Relaxed surfaces of NdNi2SiGe (I4mm)

Miller indices refer to the conventional cell with roughly a = 4.1 Å, c = 9.7 Å. A slab's termination, or an adsorbate's site, needn't be the most stable one. Unless it was free, the lattice is the bulk crystal's, which may come from another functional.

A (001) slab (2 Ge, 2 Nd, 4 Ni and 2 Si atoms), relaxed in RPBE with the first 6 atoms held:
10
Lattice="4.1372 0 0 0 4.1372 0 0 0 24.0878" pbc="T T F"
Ge 0 0 6.606
Ni 2.069 0 7.751
Ni 0 2.069 7.751
Si 2.069 2.069 8.84
Nd 0 0 10.162
Ge 2.069 2.069 11.426
Ni 2.069 0 12.699
Ni 0 2.069 12.699
Si 0 0 13.848
Nd 2.069 2.069 14.836

A (001) slab with H added as an adsorbate (4 Ge, 1 H, 4 Nd, 8 Ni and 4 Si atoms), relaxed in RPBE with the first 12 atoms held:
21
Lattice="4.1372 4.1372 0 -4.1372 4.1372 0 0 0 24.0878" pbc="T T F"
Ge 0 0 6.606
Ge 0 4.137 6.606
Ni 0 2.069 7.751
Ni -2.069 4.137 7.751
Ni 2.069 4.137 7.751
Ni 0 6.206 7.751
Si -2.069 2.069 8.84
Si 2.069 2.069 8.84
Nd 0 0 10.162
Nd 0 4.137 10.162
Ge -2.069 2.069 11.426
Ge 2.069 2.069 11.426
Ni 0 2.098 12.714
Ni -2.038 4.138 12.713
Ni 2.038 4.138 12.713
Ni 0 6.174 12.711
Si 0 8.273 13.694
Si 0 4.137 13.901
Nd -2.066 6.204 14.832
Nd 2.066 6.204 14.832
H 0 8.252 15.405

A (001) slab with H added as an adsorbate (4 Ge, 1 H, 4 Nd, 8 Ni and 4 Si atoms), relaxed in RPBE with the first 12 atoms held:
21
Lattice="4.1372 4.1372 0 -4.1372 4.1372 0 0 0 24.0878" pbc="T T F"
Ge 0 0 6.606
Ge 0 4.137 6.606
Ni 0 2.069 7.751
Ni -2.069 4.137 7.751
Ni 2.069 4.137 7.751
Ni 0 6.206 7.751
Si -2.069 2.069 8.84
Si 2.069 2.069 8.84
Nd 0 0 10.162
Nd 0 4.137 10.162
Ge -2.069 2.069 11.426
Ge 2.069 2.069 11.426
Ni 2.068 4.137 12.642
Ni 0 2.068 12.686
Ni -2.068 4.137 12.698
Ni 0 6.205 12.686
Si 0.059 4.137 13.782
Si 4.078 4.137 13.781
Nd -2.069 2.229 14.909
Nd -2.069 6.045 14.909
H -2.071 4.137 16.286

A (001) slab with N added as an adsorbate (4 Ge, 1 N, 4 Nd, 8 Ni and 4 Si atoms), relaxed in RPBE with the first 12 atoms held:
21
Lattice="4.1372 4.1372 0 -4.1372 4.1372 0 0 0 24.0878" pbc="T T F"
Ge 0 0 6.606
Ge 0 4.137 6.606
Ni 0 2.069 7.751
Ni -2.069 4.137 7.751
Ni 2.069 4.137 7.751
Ni 0 6.206 7.751
Si -2.069 2.069 8.84
Si 2.069 2.069 8.84
Nd 0 0 10.162
Nd 0 4.137 10.162
Ge -2.069 2.069 11.426
Ge 2.069 2.069 11.426
Ni -2.183 4.137 12.632
Ni 0.004 2.042 12.707
Ni 2.042 4.137 12.732
Ni 0.004 6.233 12.707
Si -0.008 4.137 13.782
Si 4.071 4.137 13.934
Nd -1.989 2.211 14.988
Nd -1.989 6.063 14.988
N -0.597 4.137 15.448

A (001) slab with N added as an adsorbate (4 Ge, 1 N, 4 Nd, 8 Ni and 4 Si atoms), relaxed in RPBE with the first 12 atoms held:
21
Lattice="4.1372 4.1372 0 -4.1372 4.1372 0 0 0 24.0878" pbc="T T F"
Ge 0 0 6.606
Ge 0 4.137 6.606
Ni 0 2.069 7.751
Ni -2.069 4.137 7.751
Ni 2.069 4.137 7.751
Ni 0 6.206 7.751
Si -2.069 2.069 8.84
Si 2.069 2.069 8.84
Nd 0 0 10.162
Nd 0 4.137 10.162
Ge -2.069 2.069 11.426
Ge 2.069 2.069 11.426
Ni 0.004 2.137 12.668
Ni -2.071 4.137 12.725
Ni 2 4.133 12.668
Ni 0 6.208 12.725
Si -4.136 4.136 13.794
Si -0.032 4.17 13.943
Nd -1.945 1.945 15.014
Nd 2.025 2.112 14.964
N -0.28 0.28 15.495
